Relaxed crystal structures

CuPtO3 (C2/m), relaxed in r2SCAN+U:
{"group": "C2/m", "cell": {"a": 9.849, "b": 7.041, "c": 3.125, "beta": 97.02}, "sites": [["Cu", "2a", 0, 0, 0], ["Cu", "2b", 0, 0.5, 0], ["Pt", "4f", 0.25, 0.25, 0.5], ["O", "4i", 0.353, 0, 0.5229], ["O", "8j", 0.1261, 0.2005, 0.9503]]}

CuPdO3 (C2/m), relaxed in r2SCAN+U:
{"group": "C2/m", "cell": {"a": 9.794, "b": 7.068, "c": 3.068, "beta": 97.01}, "sites": [["Cu", "2a", 0, 0, 0], ["Cu", "2b", 0, 0.5, 0], ["Pd", "4f", 0.25, 0.25, 0.5], ["O", "4i", 0.3526, 0, 0.5165], ["O", "8j", 0.125, 0.1983, 0.9498]]}

CuMnO3 (P-1), relaxed in r2SCAN+U:
{"group": "P-1", "cell": {"a": 5.194, "b": 5.706, "c": 5.481, "alpha": 50.9, "beta": 54.99, "gamma": 54.84}, "sites": [["Cu", "2i", 0.34, 0.3608, 0.3645], ["Mn", "2i", 0.1624, 0.1579, 0.1558], ["O", "2i", 0.583, 0.9182, 0.2182], ["O", "2i", 0.2413, 0.5476, 0.9516], ["O", "2i", 0.971, 0.2027, 0.5507]]}
